Relaxed structures from a DFT study of interstitial Ni at the C core of the basal 30° Shockley partial in SiC (P63mc)

They can include metastable forms and reference structures, such as a clean host or a free molecule. Learned potentials proposed many of the starting structures, and made any amorphous part.

The defect in the dipole's cell (C448NiSi448), relaxed in r2SCAN:
897
Lattice="19.1785 -20.1684 -0.681 18.2296 20.1684 0.7312 0 0 12.3107" pbc="T T T"
Si 20.82 -2.2 0.129
C 15.367 -0.336 0.07
C 17.269 -17.958 0.191
Si 20.834 -17.332 0.195
C 20.885 -15.442 0.247
C 20.9 -5.354 0.24
Si 19.109 -4.731 0.229
C 19.056 -2.836 0.156
C 24.435 -2.799 0.181
Si 15.482 -2.223 0.194
Si 26.211 -2.136 0.193
C 15.551 -15.436 0.285
Si 19.111 -14.81 0.259
C 19.14 -12.914 0.29
C 24.495 -12.919 0.31
Si 15.584 -12.29 0.325
Si 20.923 -12.288 0.289
C 15.593 -10.406 0.326
C 20.932 -10.397 0.3
Si 17.369 -9.774 0.302
Si 22.713 -9.76 0.32
C 17.364 -7.881 0.285
C 22.708 -7.859 0.314
Si 15.583 -7.263 0.302
Si 20.92 -7.244 0.282
C 15.563 -5.378 0.276
Si 13.782 -4.754 0.322
Si 24.476 -4.695 0.275
C 13.731 -2.857 0.288
C 13.805 -12.905 0.366
Si 26.282 -12.297 0.352
C 10.258 -10.39 0.432
C 26.285 -10.396 0.378
Si 12.038 -9.775 0.38
Si 28.069 -9.764 0.442
C 12.036 -7.893 0.364
Si 10.258 -7.28 0.427
Si 26.286 -7.209 0.387
C 10.258 -5.406 0.444
C 26.283 -5.298 0.354
C 28.067 -7.853 0.47
Si 8.486 -4.778 0.523
Si 29.897 -4.698 0.539
Si 10.27 -2.327 0.501
C 10.29 -0.508 0.522
C 31.675 -5.351 0.593
C 8.495 -2.9 0.584
C 29.942 -2.801 0.601
C 3.23 -2.841 0.673
Si 5.013 -2.216 0.664
Si 31.755 -2.192 0.688
C 5.096 -0.321 0.755
C 31.88 -0.298 0.836
Si 3.337 0.314 0.778
Si 8.633 0.251 0.757
Si 35.422 0.32 0.838
Si 30.143 0.344 0.909
C 3.426 2.205 0.873
Si 7.028 2.806 0.943
C 8.828 2.146 0.988
C 30.202 2.242 1.024
Si 33.738 2.844 0.961
C 7.076 4.701 0.991
Si 5.291 5.347 0.961
Si 28.48 2.972 1.14
Si 10.678 5.3 1.095
Si 32.016 5.373 1.069
C 10.685 7.213 1.108
C 12.473 4.652 1.194
C 28.49 4.827 1.162
Si 26.709 5.421 1.239
C 26.708 7.298 1.232
Si 12.468 7.85 1.185
Si 28.488 7.905 1.174
C 12.463 9.751 1.203
Si 24.929 10.403 1.231
C 24.933 12.286 1.231
Si 12.474 12.923 1.241
C 24.998 2.253 1.311
Si 12.519 2.747 1.255
C 17.862 4.722 1.341
C 23.182 4.754 1.316
Si 16.073 5.343 1.303
Si 21.404 5.373 1.333
C 16.05 7.24 1.265
C 21.384 7.265 1.302
Si 17.827 7.873 1.292
Si 23.154 7.899 1.282
C 17.818 9.763 1.285
C 23.151 9.779 1.267
Si 14.248 10.387 1.251
Si 19.597 10.399 1.289
C 14.254 12.289 1.276
C 19.605 12.293 1.301
Si 17.829 12.914 1.307
Si 23.163 12.913 1.276
C 17.855 14.804 1.341
C 23.182 14.797 1.31
Si 16.084 15.438 1.338
Si 21.417 15.434 1.343
Si 25.075 0.353 1.432
C 14.325 2.17 1.381
C 19.703 2.214 1.416
Si 17.913 2.832 1.408
Si 23.223 2.865 1.365
C 16.135 17.333 1.4
Si 17.925 17.964 1.42
C 23.345 -0.297 1.52
Si 19.804 0.318 1.523
Ni 11.284 0.739 1.47
C 18.004 19.859 1.498
C 18.054 -0.326 1.559
Si 14.423 0.275 1.591
C 19.93 -17.959 1.72
Si 18.165 -17.329 1.738
C 16.396 -2.853 1.73
C 21.734 -2.823 1.69
Si 18.151 -2.215 1.68
Si 23.504 -2.181 1.684
C 18.213 -15.44 1.792
Si 16.445 -14.807 1.823
Si 21.785 -14.811 1.796
C 21.815 -12.913 1.827
Si 18.25 -12.291 1.834
Si 23.601 -12.289 1.847
C 18.261 -10.404 1.839
Si 20.039 -9.768 1.836
C 20.033 -7.873 1.822
Si 18.25 -7.256 1.816
C 18.23 -5.368 1.78
C 23.585 -5.333 1.816
Si 16.445 -4.746 1.795
Si 21.785 -4.718 1.772
C 27.209 -2.72 1.812
C 16.47 -12.915 1.855
Si 12.924 -12.277 1.915
C 12.929 -10.401 1.91
C 23.609 -10.393 1.865
Si 14.706 -9.778 1.869
Si 25.392 -9.755 1.908
C 14.702 -7.891 1.851
C 25.389 -7.844 1.915
Si 12.923 -7.28 1.892
Si 23.599 -7.228 1.857
C 12.911 -5.402 1.883
Si 27.193 -4.653 1.899
Si 12.83 -2.28 1.861
C 12.728 -0.442 1.938
Si 9.366 -9.774 1.98
C 9.365 -7.898 1.972
Si 7.593 -7.276 2.034
Si 28.967 -7.222 2.027
C 28.978 -5.317 2.047
Si 11.13 -4.801 1.988
C 11.095 -2.924 2.045
C 7.601 -5.401 2.065
Si 5.841 -4.749 2.121
Si 29.054 -2.159 2.141
Si 32.584 -4.723 2.156
C 5.873 -2.856 2.186
C 32.634 -2.826 2.226
Si 7.654 -2.254 2.159
Si 2.353 -2.207 2.222
Si 34.433 -2.202 2.266
C 7.752 -0.357 2.285
C 2.426 -0.312 2.296
Si 0.67 0.319 2.317
Si 5.992 0.295 2.318
Si 27.636 0.55 2.345
C 34.521 -0.307 2.366
Si 32.763 0.329 2.401
Si 4.332 2.828 2.433
C 29.275 -0.293 2.453
C 6.109 2.186 2.451
C 32.844 2.218 2.495
C 4.386 4.72 2.486
Si 9.75 2.761 2.619
Si 31.092 2.861 2.565
C 9.78 4.663 2.613
C 31.124 4.749 2.614
Si 7.987 5.323 2.552
C 8.002 7.231 2.576
Si 9.789 7.852 2.64
C 27.62 2.369 2.703
Si 29.369 5.418 2.694
C 13.368 7.213 2.732
C 29.376 7.295 2.705
C 9.786 9.757 2.669
Si 11.569 10.392 2.733
Si 25.852 2.918 2.821
C 15.183 4.699 2.837
C 25.827 4.792 2.795
Si 13.384 5.303 2.757
Si 24.054 5.398 2.84
C 18.72 7.253 2.837
C 24.043 7.283 2.818
Si 15.15 7.857 2.791
Si 20.494 7.884 2.839
Si 25.817 7.905 2.777
C 15.142 9.753 2.795
C 20.487 9.771 2.827
C 25.816 9.779 2.762
Si 16.925 10.391 2.822
Si 22.264 10.404 2.81
C 11.57 12.3 2.764
C 16.933 12.289 2.84
C 22.271 12.293 2.816
Si 15.154 12.914 2.826
Si 20.498 12.916 2.841
C 11.602 2.14 2.85
C 22.357 2.23 2.922
Si 15.232 2.807 2.917
Si 20.577 2.846 2.94
C 20.526 4.735 2.882
Si 18.744 5.358 2.873
C 15.18 14.806 2.86
C 20.521 14.803 2.875
Si 18.753 15.436 2.89
C 18.799 17.33 2.948
C 26.055 -0.246 2.986
Si 22.448 0.335 3.038
C 17.033 2.198 2.955
C 15.413 -0.352 3.123
C 20.703 -0.313 3.081
Si 17.154 0.301 3.076
C 19.057 -2.838 3.233
Si 20.819 -2.2 3.207
C 17.268 -17.957 3.268
Si 20.829 -17.331 3.272
C 20.883 -15.44 3.325
Si 19.109 -14.809 3.337
C 20.901 -5.355 3.318
Si 19.11 -4.732 3.306
C 24.451 -2.786 3.257
Si 15.503 -2.238 3.263
Si 26.238 -2.117 3.277
C 15.551 -15.436 3.362
C 13.806 -12.906 3.443
C 19.139 -12.914 3.368
C 24.496 -12.919 3.387
Si 15.585 -12.292 3.402
Si 20.922 -12.288 3.367
C 15.595 -10.409 3.402
C 20.932 -10.398 3.378
Si 17.372 -9.777 3.38
Si 22.713 -9.761 3.398
C 12.037 -7.903 3.442
C 17.369 -7.886 3.362
C 22.708 -7.861 3.392
Si 15.591 -7.273 3.38
Si 20.921 -7.245 3.36
C 15.577 -5.392 3.352
C 26.285 -5.297 3.43
Si 13.798 -4.785 3.403
Si 24.482 -4.688 3.352
C 13.768 -2.907 3.367
C 10.256 -10.392 3.511
C 26.286 -10.399 3.455
Si 12.038 -9.781 3.457
Si 28.07 -9.765 3.519
C 28.068 -7.853 3.547
Si 10.254 -7.302 3.505
Si 26.286 -7.208 3.463
C 10.249 -5.44 3.525
Si 11.795 0.121 3.462
Si 8.481 -4.798 3.606
Si 29.896 -4.699 3.622
C 31.675 -5.351 3.671
C 8.476 -2.923 3.678
C 3.219 -2.844 3.748
C 29.938 -2.803 3.691
Si 10.237 -2.348 3.654
Si 4.996 -2.219 3.74
Si 31.75 -2.187 3.773
C 5.059 -0.323 3.821
Si 3.315 0.315 3.849
C 31.861 -0.294 3.932
Si 8.591 0.258 3.888
Si 35.423 0.321 3.915
Si 30.103 0.352 4.004
C 3.419 2.206 3.951
Si 7.025 2.807 4.024
Si 33.738 2.845 4.038
Si 5.293 5.348 4.04
C 8.806 2.141 4.084
C 30.205 2.24 4.108
C 7.076 4.7 4.069
Si 32.017 5.373 4.147
Si 7.107 7.866 4.112
Si 28.474 2.928 4.227
C 28.485 4.803 4.244
Si 10.697 5.299 4.18
C 10.689 7.212 4.186
C 10.206 -0.533 4.273
C 12.497 4.67 4.291
Si 26.711 5.415 4.317
C 16.05 7.239 4.341
C 26.708 7.295 4.31
Si 12.472 7.849 4.26
Si 28.486 7.905 4.253
C 12.465 9.75 4.278
C 23.15 9.777 4.344
Si 14.249 10.387 4.328
Si 24.928 10.4 4.31
C 24.931 12.282 4.311
Si 12.474 12.923 4.319
C 24.998 2.262 4.386
Si 12.552 2.771 4.377
Si 23.224 2.866 4.44
C 17.863 4.721 4.417
C 23.181 4.754 4.393
Si 16.074 5.342 4.378
Si 21.403 5.373 4.41
C 21.383 7.265 4.38
Si 17.827 7.873 4.369
Si 23.153 7.897 4.359
C 17.818 9.763 4.363
Si 19.597 10.398 4.367
C 14.254 12.289 4.353
C 19.606 12.292 4.379
Si 17.83 12.914 4.384
Si 23.161 12.91 4.353
C 17.856 14.804 4.418
C 23.177 14.793 4.387
Si 16.084 15.437 4.415
Si 21.412 15.432 4.42
Si 25.114 0.371 4.493
C 14.364 2.172 4.467
C 19.706 2.214 4.494
Si 17.917 2.831 4.485
C 16.135 17.333 4.477
Si 17.925 17.963 4.497
C 18.059 -0.325 4.64
C 23.364 -0.288 4.581
Si 19.807 0.318 4.603
C 18.003 19.859 4.575
Si 14.558 0.277 4.657
C 19.927 -17.959 4.798
Si 18.163 -17.33 4.817
Si 21.788 -4.716 4.849
C 16.403 -2.855 4.811
C 21.738 -2.82 4.765
Si 18.156 -2.214 4.76
Si 23.508 -2.173 4.757
C 12.887 -0.41 4.835
C 18.212 -15.44 4.871
Si 16.444 -14.807 4.902
Si 21.784 -14.809 4.874
C 16.469 -12.915 4.934
C 21.814 -12.912 4.904
Si 18.25 -12.292 4.912
Si 23.603 -12.29 4.925
C 18.261 -10.405 4.918
C 23.609 -10.393 4.943
Si 14.71 -9.784 4.948
Si 20.039 -9.769 4.915
C 14.711 -7.903 4.929
C 20.034 -7.874 4.901
Si 18.252 -7.257 4.895
Si 23.599 -7.228 4.933
C 18.233 -5.37 4.859
C 23.586 -5.333 4.89
Si 16.449 -4.749 4.874
C 27.2 -2.73 4.893
Si 12.897 -2.302 4.916
Si 12.924 -12.278 4.993
C 12.93 -10.402 4.989
Si 25.393 -9.756 4.985
C 25.39 -7.844 4.992
Si 12.934 -7.301 4.971
C 12.935 -5.438 4.961
Si 11.161 -4.855 5.046
Si 27.191 -4.656 4.978
Si 9.365 -9.776 5.062
C 9.364 -7.9 5.057
Si 7.59 -7.279 5.115
Si 28.966 -7.224 5.105
C 7.593 -5.406 5.146
C 28.975 -5.321 5.125
C 11.18 -3.026 5.071
Si 5.832 -4.754 5.198
Si 32.586 -4.724 5.233
Si 7.607 -2.25 5.229
Si 29.024 -2.147 5.22
C 5.846 -2.867 5.261
C 32.639 -2.828 5.302
Si 2.352 -2.208 5.303
Si 34.436 -2.202 5.343
C 7.61 -0.355 5.335
C 2.425 -0.312 5.38
C 34.529 -0.307 5.441
Si 0.668 0.318 5.398
Si 5.921 0.304 5.388
C 29.163 -0.262 5.514
Si 32.775 0.33 5.47
C 6.093 2.192 5.526
Si 4.325 2.835 5.51
C 32.848 2.22 5.572
Si 31.096 2.863 5.639
C 4.383 4.724 5.563
Si 7.999 5.315 5.628
Si 9.799 2.74 5.673
C 9.795 4.654 5.686
C 31.126 4.75 5.691
C 8.006 7.226 5.654
Si 9.791 7.853 5.717
C 9.786 9.758 5.746
C 27.591 2.373 5.776
Si 13.395 5.328 5.84
Si 29.371 5.42 5.763
C 13.373 7.229 5.812
C 29.376 7.296 5.78
C 25.815 9.778 5.841
Si 11.57 10.393 5.81
C 11.571 12.3 5.842
C 11.644 2.145 5.904
Si 25.837 2.929 5.896
C 15.19 4.709 5.919
C 25.821 4.798 5.875
Si 24.05 5.401 5.918
C 18.72 7.253 5.915
C 24.041 7.284 5.896
Si 15.154 7.863 5.869
Si 20.493 7.884 5.916
Si 25.816 7.904 5.855
C 15.144 9.757 5.873
C 20.487 9.77 5.905
Si 16.926 10.393 5.899
Si 22.264 10.404 5.889
C 16.934 12.29 5.917
C 22.271 12.293 5.896
Si 15.155 12.914 5.903
Si 20.498 12.916 5.92
C 15.182 14.806 5.937
C 10.245 -0.531 5.971
C 25.949 -0.284 6.043
C 17.045 2.202 6.037
C 22.36 2.23 6.001
Si 15.248 2.819 6
Si 20.578 2.846 6.019
C 20.527 4.735 5.96
Si 18.744 5.358 5.952
C 20.52 14.803 5.954
Si 18.752 15.436 5.968
C 18.798 17.331 6.027
Si 22.46 0.336 6.108
Si 27.591 0.554 6.139
C 15.444 -0.342 6.22
C 20.712 -0.311 6.159
Si 11.885 0.254 6.206
Si 17.174 0.306 6.17
C 17.268 -17.958 6.348
Si 20.828 -17.33 6.35
C 19.06 -2.836 6.313
C 24.434 -2.799 6.336
Si 15.517 -2.232 6.348
Si 20.823 -2.2 6.285
Si 26.21 -2.136 6.348
C 15.55 -15.436 6.441
C 20.882 -15.44 6.402
Si 19.109 -14.809 6.414
C 19.139 -12.914 6.446
Si 20.923 -12.288 6.445
C 17.369 -7.885 6.441
Si 20.921 -7.244 6.437
C 15.577 -5.389 6.432
C 20.902 -5.354 6.396
Si 19.112 -4.731 6.385
Si 24.475 -4.694 6.43
C 13.777 -2.896 6.445
C 13.805 -12.906 6.522
C 24.499 -12.922 6.464
Si 15.584 -12.291 6.482
C 15.595 -10.408 6.483
C 20.932 -10.398 6.456
C 26.287 -10.399 6.532
Si 12.037 -9.78 6.538
Si 17.372 -9.776 6.458
Si 22.713 -9.76 6.475
C 12.035 -7.901 6.522
C 22.708 -7.859 6.469
Si 15.59 -7.271 6.458
Si 26.286 -7.208 6.541
C 26.283 -5.297 6.509
Si 13.799 -4.78 6.479
Si 10.263 -2.332 6.541
C 10.257 -10.393 6.591
Si 28.07 -9.764 6.596
C 28.068 -7.853 6.625
Si 10.255 -7.291 6.588
C 10.254 -5.421 6.601
C 31.675 -5.351 6.748
Si 8.485 -4.784 6.673
Si 29.897 -4.698 6.694
C 8.493 -2.906 6.72
C 3.22 -2.844 6.83
C 29.942 -2.801 6.756
Si 4.997 -2.219 6.821
Si 31.755 -2.192 6.843
Si 8.66 0.242 6.786
C 5.056 -0.324 6.915
Si 3.314 0.315 6.938
C 31.881 -0.297 6.991
Si 35.421 0.32 6.996
C 3.416 2.206 7.028
Si 30.143 0.344 7.064
C 8.843 2.118 7.132
Si 7.043 2.792 7.088
Si 33.738 2.844 7.117
C 7.085 4.69 7.143
Si 5.298 5.343 7.115
C 30.202 2.242 7.18
Si 32.016 5.373 7.225
Si 7.108 7.866 7.187
Si 28.48 2.971 7.296
C 28.49 4.827 7.318
Si 10.697 5.306 7.255
C 10.688 7.218 7.263
Si 12.472 7.856 7.339
Si 28.487 7.903 7.331
Si 12.545 2.812 7.434
C 12.502 4.7 7.369
Si 26.709 5.421 7.394
C 16.051 7.244 7.421
C 26.707 7.297 7.388
Si 17.827 7.875 7.447
Si 23.153 7.898 7.437
C 12.465 9.755 7.357
C 17.819 9.764 7.441
C 23.15 9.778 7.423
Si 14.25 10.39 7.406
Si 19.598 10.399 7.445
Si 24.928 10.401 7.389
C 14.255 12.29 7.431
C 24.931 12.284 7.392
Si 12.474 12.923 7.396
Si 23.161 12.911 7.434
C 14.355 2.19 7.54
C 24.998 2.253 7.467
Si 23.223 2.865 7.522
C 17.864 4.724 7.498
C 23.181 4.753 7.472
Si 16.075 5.347 7.46
Si 21.403 5.373 7.489
C 21.383 7.265 7.458
C 19.606 12.293 7.457
Si 17.83 12.915 7.463
C 17.855 14.804 7.497
C 23.177 14.793 7.469
Si 16.084 15.438 7.493
Si 21.413 15.432 7.5
Si 25.075 0.353 7.589
C 19.707 2.215 7.574
Si 17.919 2.835 7.568
C 16.134 17.333 7.557
Si 17.924 17.964 7.577
C 12.771 -0.375 7.74
C 18.068 -0.323 7.726
C 23.344 -0.296 7.677
Si 14.511 0.295 7.711
Si 19.813 0.32 7.685
C 18.002 19.859 7.657
C 21.734 -2.822 7.848
Si 18.159 -2.212 7.841
Si 23.504 -2.18 7.841
C 19.929 -17.959 7.877
Si 18.165 -17.329 7.895
C 18.213 -15.44 7.948
Si 21.786 -14.812 7.95
C 18.233 -5.368 7.937
Si 21.786 -4.717 7.929
C 16.406 -2.851 7.893
Si 16.444 -14.807 7.98
C 16.47 -12.915 8.012
C 21.815 -12.913 7.981
Si 18.251 -12.291 7.99
Si 23.602 -12.289 8.001
C 18.261 -10.404 7.996
C 23.609 -10.393 8.019
Si 14.704 -9.776 8.026
Si 20.039 -9.768 7.992
C 14.7 -7.887 8.006
C 20.034 -7.873 7.979
Si 12.919 -7.274 8.047
Si 18.252 -7.256 7.973
Si 23.599 -7.228 8.012
C 12.906 -5.393 8.034
C 23.585 -5.333 7.971
Si 16.449 -4.745 7.953
C 27.209 -2.72 7.968
Si 12.864 -2.256 7.958
Si 12.924 -12.277 8.072
C 12.929 -10.4 8.068
Si 9.366 -9.772 8.139
Si 25.392 -9.755 8.061
C 9.365 -7.894 8.134
C 25.389 -7.844 8.069
Si 11.131 -4.763 8.117
Si 27.193 -4.652 8.055
C 11.104 -2.852 8.127
Si 7.594 -7.269 8.193
Si 28.967 -7.222 8.182
C 7.605 -5.39 8.223
C 28.978 -5.317 8.202
Si 5.843 -4.746 8.274
Si 32.583 -4.723 8.312
C 5.878 -2.854 8.334
Si 7.661 -2.244 8.293
Si 29.053 -2.159 8.296
C 32.634 -2.825 8.381
Si 2.354 -2.207 8.382
Si 34.433 -2.202 8.422
C 7.773 -0.353 8.362
Si 6.005 0.294 8.438
C 2.425 -0.312 8.463
C 34.521 -0.307 8.523
Si 0.67 0.319 8.479
Si 27.636 0.55 8.5
C 29.275 -0.293 8.608
Si 32.763 0.329 8.557
C 6.109 2.185 8.592
Si 4.334 2.827 8.581
C 4.386 4.719 8.637
C 32.844 2.218 8.651
Si 9.783 2.739 8.733
Si 31.092 2.861 8.721
Si 7.995 5.318 8.703
C 8.004 7.229 8.731
C 9.789 4.657 8.758
C 31.124 4.749 8.77
Si 29.369 5.418 8.85
Si 9.789 7.857 8.793
C 9.786 9.761 8.823
C 11.634 2.167 8.936
C 27.62 2.369 8.858
Si 13.393 5.337 8.919
C 13.373 7.236 8.893
C 29.376 7.295 8.862
Si 15.154 7.867 8.949
Si 25.818 7.905 8.933
C 25.816 9.779 8.92
Si 11.569 10.394 8.888
C 11.571 12.301 8.92
Si 25.852 2.919 8.977
C 15.186 4.713 8.999
C 20.526 4.736 9.04
C 25.827 4.792 8.951
Si 18.744 5.36 9.031
Si 24.054 5.398 8.996
C 18.72 7.254 8.994
C 24.043 7.283 8.974
Si 20.493 7.885 8.995
C 15.145 9.759 8.951
C 20.487 9.771 8.983
Si 16.927 10.394 8.977
Si 22.263 10.404 8.967
C 16.934 12.291 8.995
C 22.27 12.293 8.974
Si 15.155 12.915 8.981
Si 20.498 12.916 8.998
C 15.18 14.807 9.016
C 20.521 14.803 9.033
Si 18.753 15.436 9.047
C 26.056 -0.246 9.142
C 17.034 2.205 9.116
C 22.356 2.23 9.08
Si 15.234 2.823 9.08
Si 20.577 2.847 9.099
C 18.8 17.331 9.106
C 20.703 -0.312 9.244
Si 11.87 0.284 9.16
Si 17.149 0.308 9.239
Si 22.448 0.336 9.197
C 15.401 -0.331 9.283
C 17.269 -17.958 9.424
Si 20.835 -17.333 9.427
C 19.056 -2.835 9.395
C 24.451 -2.786 9.413
Si 15.497 -2.223 9.418
Si 20.819 -2.199 9.366
Si 26.238 -2.116 9.432
C 15.551 -15.436 9.518
C 20.885 -15.442 9.48
Si 19.111 -14.81 9.492
C 19.14 -12.915 9.523
C 24.494 -12.917 9.541
Si 20.923 -12.289 9.522
C 20.932 -10.398 9.534
Si 17.37 -9.774 9.535
C 17.365 -7.882 9.517
C 22.707 -7.861 9.547
Si 15.586 -7.264 9.535
Si 20.92 -7.244 9.516
C 15.569 -5.382 9.507
C 20.9 -5.354 9.475
Si 13.791 -4.762 9.549
Si 19.109 -4.73 9.464
Si 24.482 -4.688 9.507
C 13.754 -2.878 9.499
C 13.806 -12.905 9.599
Si 15.585 -12.289 9.558
Si 26.283 -12.298 9.582
C 15.593 -10.405 9.559
C 26.286 -10.396 9.609
Si 12.037 -9.773 9.614
Si 22.713 -9.761 9.552
C 12.035 -7.891 9.598
Si 26.286 -7.208 9.618
C 26.285 -5.297 9.585
C 10.258 -10.389 9.667
Si 28.07 -9.763 9.674
C 28.068 -7.852 9.702
Si 10.258 -7.274 9.657
C 10.259 -5.397 9.67
Si 10.269 -2.241 9.736
C 31.674 -5.351 9.826
Si 8.495 -4.761 9.755
Si 29.896 -4.699 9.777
C 8.509 -2.873 9.814
C 29.938 -2.803 9.846
C 3.231 -2.84 9.904
Si 5.015 -2.216 9.893
Si 31.75 -2.187 9.928
C 10.319 -0.358 9.867
Si 8.63 0.291 9.945
C 5.104 -0.321 9.974
Si 3.341 0.313 10.005
C 31.861 -0.294 10.088
Si 35.424 0.32 10.072
C 3.428 2.204 10.104
Si 30.103 0.352 10.159
C 8.791 2.171 10.2
Si 7.02 2.817 10.159
Si 33.739 2.845 10.193
C 7.07 4.709 10.219
Si 5.29 5.351 10.191
C 30.204 2.24 10.264
Si 10.686 5.312 10.328
Si 32.017 5.373 10.302
C 10.685 7.222 10.34
Si 28.474 2.928 10.382
C 12.489 4.699 10.442
C 28.485 4.803 10.399
Si 12.47 7.856 10.418
Si 28.487 7.907 10.408
C 12.464 9.755 10.436
C 24.998 2.262 10.541
Si 12.51 2.811 10.487
C 23.181 4.755 10.549
Si 16.073 5.346 10.539
Si 26.712 5.416 10.472
C 16.05 7.243 10.5
C 21.384 7.266 10.536
C 26.709 7.296 10.465
Si 17.827 7.875 10.526
Si 23.154 7.899 10.514
C 17.818 9.764 10.518
C 23.151 9.779 10.5
Si 14.249 10.39 10.484
Si 19.597 10.399 10.523
Si 24.928 10.404 10.466
C 14.254 12.29 10.509
C 19.605 12.293 10.535
C 24.933 12.287 10.467
Si 12.474 12.923 10.474
Si 17.83 12.915 10.541
Si 23.163 12.914 10.51
C 23.182 14.798 10.543
Si 25.114 0.37 10.649
C 14.329 2.197 10.622
Si 17.912 2.833 10.646
Si 23.224 2.867 10.596
C 17.861 4.723 10.577
Si 21.404 5.374 10.566
C 17.856 14.805 10.575
Si 16.084 15.438 10.571
Si 21.417 15.435 10.576
C 16.136 17.333 10.634
C 23.365 -0.288 10.738
C 19.702 2.214 10.652
Si 17.926 17.964 10.654
C 18.004 19.859 10.735
C 12.8 -0.378 10.763
C 18.04 -0.322 10.804
Si 14.487 0.301 10.807
Si 19.796 0.318 10.763
C 21.738 -2.82 10.922
Si 18.144 -2.212 10.919
Si 23.509 -2.173 10.913
C 19.933 -17.96 10.953
Si 18.166 -17.331 10.972
C 18.214 -15.441 11.026
Si 21.786 -14.811 11.029
Si 18.248 -7.254 11.05
C 18.226 -5.366 11.014
C 23.586 -5.333 11.046
Si 16.439 -4.74 11.03
Si 21.787 -4.716 11.005
C 16.385 -2.845 10.97
C 27.2 -2.73 11.049
Si 12.864 -2.246 11.035
Si 16.445 -14.807 11.057
C 16.47 -12.914 11.089
C 21.815 -12.913 11.059
Si 12.924 -12.275 11.148
Si 18.251 -12.291 11.067
Si 23.601 -12.288 11.08
C 12.929 -10.398 11.144
C 18.26 -10.403 11.073
C 23.609 -10.392 11.098
Si 14.706 -9.776 11.103
Si 20.038 -9.768 11.07
Si 25.392 -9.754 11.14
C 14.703 -7.89 11.084
C 20.032 -7.872 11.056
C 25.389 -7.843 11.147
Si 12.926 -7.275 11.125
Si 23.599 -7.228 11.088
C 12.918 -5.4 11.111
Si 27.191 -4.656 11.133
Si 9.367 -9.767 11.214
C 9.369 -7.886 11.207
Si 11.146 -4.788 11.198
C 11.135 -2.924 11.228
Si 7.595 -7.266 11.266
Si 28.966 -7.224 11.261
C 7.605 -5.389 11.295
C 28.975 -5.321 11.28
Si 5.843 -4.744 11.352
Si 32.585 -4.724 11.389
C 5.875 -2.854 11.415
Si 7.651 -2.236 11.383
Si 29.024 -2.147 11.375
C 32.639 -2.828 11.457
Si 2.361 -2.207 11.457
Si 34.436 -2.202 11.498
C 2.442 -0.311 11.533
C 7.731 -0.342 11.483
Si 11.248 0.224 11.502
Si 5.992 0.302 11.538
C 34.528 -0.307 11.597
Si 0.677 0.318 11.553
Si 32.774 0.33 11.626
C 29.163 -0.263 11.669
C 6.111 2.193 11.677
C 32.848 2.22 11.728
Si 4.335 2.831 11.663
C 4.385 4.723 11.717
Si 9.719 2.796 11.786
Si 31.096 2.863 11.795
C 9.761 4.688 11.835
C 31.126 4.751 11.846
Si 7.977 5.335 11.78
C 7.996 7.239 11.809
C 11.49 2.132 11.912
C 27.591 2.373 11.932
Si 29.371 5.421 11.918
C 29.377 7.297 11.935
Si 9.786 7.855 11.872
C 9.785 9.759 11.902
C 25.821 4.799 12.03
Si 13.385 5.322 11.993
C 13.369 7.226 11.972
Si 15.151 7.862 12.027
Si 25.818 7.907 12.01
C 15.143 9.756 12.029
C 25.818 9.782 11.995
Si 11.569 10.394 11.967
Si 22.264 10.405 12.044
C 11.57 12.3 11.998
Si 25.837 2.929 12.052
C 15.181 4.708 12.078
C 20.527 4.735 12.116
Si 18.745 5.359 12.108
Si 24.051 5.402 12.073
C 18.721 7.254 12.071
C 24.042 7.286 12.051
Si 20.494 7.885 12.072
C 20.487 9.771 12.06
Si 16.925 10.392 12.055
C 16.933 12.289 12.073
C 22.271 12.295 12.05
Si 15.154 12.914 12.059
Si 20.499 12.917 12.075
C 15.181 14.806 12.093
C 20.523 14.805 12.109
Si 18.754 15.437 12.124
C 25.95 -0.284 12.198
C 17.026 2.202 12.193
C 22.359 2.23 12.156
Si 15.225 2.816 12.153
Si 20.577 2.846 12.175
C 18.803 17.332 12.183
C 20.708 -0.312 12.313
Si 17.127 0.305 12.327
Si 22.458 0.335 12.263
Si 27.591 0.555 12.294
